Relaxed structures: Cmcm CaAg(001) on Pm-3m BaNbO3(100)

3 cells of CaAg(001) on 4 of BaNbO3(100), with [3-10] along [010]; the film is strained by +2.5% and −3.2% in the plane and +0.3% along its normal. The learned potential PET-MAD placed the film on the substrate, for up to three pairs of terminations. DFT then relaxed up to 6 Å on each side of the interface, with the rest of the substrate held and the rest of the film rigid, and the same atoms of each slab alone.

The interface (15 Ag, 12 Ba, 15 Ca, 12 Nb and 36 O atoms), relaxed in r2SCAN+rVV10:
90
Lattice="8.1741 0 0 0 8.1741 0 0 0 35.84" pbc="T T F"
O 2.041 2.039 7.018
O 6.128 2.039 7.018
O 2.041 6.126 7.018
O 6.128 6.126 7.018
Ba 0.006 4.086 7.103
Ba 4.093 4.086 7.103
Ba 0.006 8.173 7.103
Ba 4.093 8.173 7.103
O 0 2.042 9.031
Nb 2.043 2.041 9.032
O 4.087 2.042 9.031
Nb 6.13 2.041 9.032
O 2.045 4.084 9.031
O 6.132 4.084 9.031
O 0 6.129 9.031
Nb 2.043 6.128 9.032
O 4.087 6.129 9.031
Nb 6.13 6.128 9.032
O 2.045 8.171 9.031
O 6.132 8.171 9.031
O 2.043 2.043 11.083
O 6.13 2.043 11.083
Ba 4.085 4.083 11.117
Ba 8.172 4.083 11.117
O 2.043 6.13 11.083
O 6.13 6.13 11.083
Ba 4.085 8.17 11.117
Ba 8.172 8.17 11.117
O 6.135 0.001 13.143
Nb 2.041 2.045 13.147
O 4.086 2.043 13.119
Nb 6.13 2.043 13.143
O 2.043 4.087 13.118
O 6.132 4.088 13.129
O 0.002 6.133 13.142
O 4.088 6.131 13.13
Nb 6.136 6.131 13.148
O 2.041 -0.001 13.153
O 8.172 2.043 13.151
Nb 2.041 6.128 13.154
Ba 0.009 4.106 15.129
Ba 4.09 4.109 15.107
Ba 4.09 8.161 15.093
O 2.075 2.095 15.179
O 6.081 2.079 15.188
O 2.06 6.082 15.194
O 6.124 6.115 15.186
Ba 0.009 8.168 15.211
O 2.138 0.026 17.119
O 6.092 0.028 17.214
Nb 2.027 2.049 17.184
Nb 6.179 2.043 17.16
O 0 2.13 17.179
Nb 2.017 6.196 17.241
Nb 6.181 6.16 17.214
O 4.094 2.095 17.337
O 6.151 4.087 17.306
O 0.016 6.089 17.252
O 4.094 6.138 17.263
O 2.034 4.097 17.378
Ca 4.117 0.064 18.658
Ca 4.039 4.145 18.653
Ca 0.067 4.101 18.886
Ag 0.839 0.685 19.606
Ag 5.969 6.105 20.012
Ag 2.344 6.519 20.274
Ag 7.521 1.938 21.662
Ca 2.433 1.441 21.895
Ag 1.999 4.409 21.866
Ca 7.963 6.949 21.931
Ag 4.606 7.341 21.95
Ca 5.226 4.075 22.053
Ag 0.524 0.608 24.214
Ca 5.575 1.048 24.215
Ag 3.248 3.333 24.214
Ca 0.126 3.772 24.215
Ag 5.973 6.058 24.214
Ca 2.85 6.497 24.215
Ca 2.46 1.41 26.533
Ag 7.489 1.844 26.537
Ca 5.185 4.135 26.533
Ag 2.039 4.568 26.537
Ca 7.91 6.86 26.533
Ag 4.764 7.293 26.537
Ag 0.588 0.561 28.785
Ca 5.604 1 28.8
Ag 3.312 3.286 28.785
Ca 0.155 3.724 28.8
Ag 6.037 6.011 28.785
Ca 2.879 6.449 28.8

The strained slab of Cmcm CaAg(001) alone (15 Ag and 15 Ca atoms), relaxed in r2SCAN+rVV10:
30
Lattice="8.1741 0 0 0 8.1741 0 0 0 22.4" pbc="T T F"
Ag 0.602 0.617 6.629
Ca 5.618 1.055 6.613
Ag 3.327 3.342 6.629
Ca 0.169 3.78 6.613
Ag 6.051 6.066 6.629
Ca 2.894 6.505 6.613
Ca 2.474 1.466 8.88
Ag 7.503 1.901 8.876
Ca 5.199 4.191 8.88
Ag 2.053 4.625 8.876
Ca 7.923 6.915 8.88
Ag 4.778 7.35 8.876
Ag 0.537 0.664 11.201
Ca 5.589 1.103 11.202
Ag 3.262 3.389 11.201
Ca 0.139 3.828 11.202
Ag 5.987 6.113 11.201
Ca 2.864 6.553 11.202
Ca 2.474 1.466 13.52
Ag 7.503 1.899 13.524
Ca 5.199 4.191 13.52
Ag 2.053 4.624 13.524
Ca 7.923 6.915 13.52
Ag 4.778 7.349 13.524
Ag 0.601 0.617 15.772
Ca 5.618 1.055 15.787
Ag 3.326 3.342 15.772
Ca 0.168 3.78 15.787
Ag 6.051 6.066 15.772
Ca 2.893 6.505 15.787

The interface (15 Ag, 12 Ba, 15 Ca, 12 Nb and 36 O atoms), relaxed in r2SCAN+rVV10:
90
Lattice="8.1741 0 0 0 8.1741 0 0 0 35.84" pbc="T T F"
O 0.001 2.045 6.627
O 4.088 2.045 6.627
O 2.042 4.086 6.626
O 6.129 4.086 6.626
O 0.001 6.132 6.627
O 4.088 6.132 6.627
O 2.042 8.173 6.626
O 6.129 8.173 6.626
Nb 2.044 2.044 6.696
Nb 6.131 2.044 6.696
Nb 2.044 6.131 6.696
Nb 6.131 6.131 6.696
O 2.045 2.043 8.632
O 6.132 2.043 8.632
Ba 4.085 4.085 8.589
Ba 8.172 4.085 8.589
O 2.045 6.13 8.632
O 6.132 6.13 8.632
Ba 4.085 8.173 8.589
Ba 8.172 8.173 8.589
O 2.046 0 10.689
O 6.133 0 10.689
O 0.002 2.044 10.69
Nb 2.045 2.043 10.694
O 4.089 2.044 10.69
Nb 6.132 2.043 10.694
O 2.046 4.087 10.689
O 6.133 4.087 10.689
O 0.002 6.131 10.69
Nb 2.045 6.13 10.694
O 4.089 6.131 10.69
Nb 6.132 6.13 10.694
Ba 4.093 4.091 12.714
Ba 8.171 4.093 12.731
Ba 4.093 8.17 12.727
Ba 8.173 8.17 12.712
O 2.05 2.042 12.752
O 6.126 2.049 12.752
O 2.046 6.129 12.754
O 6.134 6.129 12.8
O 0.002 2.046 14.739
Nb 2.04 2.047 14.779
O 4.087 2.047 14.774
Nb 6.138 2.046 14.803
O 2.046 4.084 14.757
O 6.133 4.102 14.817
Nb 2.047 6.124 14.804
O 4.1 6.127 14.803
Nb 6.132 6.133 14.831
O 8.167 6.129 14.811
O 2.043 8.173 14.761
O 6.133 8.168 14.794
Ba 0.007 0.002 16.705
O 2.01 2.041 16.723
O 6.159 2.042 16.704
Ba 4.105 4.064 16.731
O 2.056 6.118 16.709
Ba 4.033 0.035 16.812
Ba 0.05 4.059 16.872
O 6.129 6.169 16.896
Ca 6.186 6.274 19.503
Ag 6.323 3.011 19.881
Ag 1.182 6.092 19.867
Ag 4.039 0.725 20.078
Ca 0.772 1.014 20.277
Ca 3.355 3.769 20.394
Ca 0.237 4.147 22.19
Ag 7.932 7.142 22.214
Ag 5.455 4.686 22.253
Ca 3.036 6.889 22.265
Ca 5.79 1.376 22.381
Ag 2.625 1.808 22.41
Ag 3.816 0.6 24.619
Ca 0.693 1.039 24.62
Ag 6.54 3.325 24.619
Ca 3.418 3.764 24.62
Ag 1.091 6.049 24.619
Ca 6.143 6.489 24.62
Ca 5.752 1.402 26.938
Ag 2.607 1.835 26.943
Ca 0.303 4.127 26.938
Ag 5.332 4.56 26.943
Ca 3.028 6.851 26.938
Ag 8.056 7.285 26.943
Ag 3.88 0.553 29.191
Ca 0.722 0.991 29.205
Ag 6.604 3.277 29.191
Ca 3.447 3.716 29.205
Ag 1.155 6.002 29.191
Ca 6.171 6.441 29.205
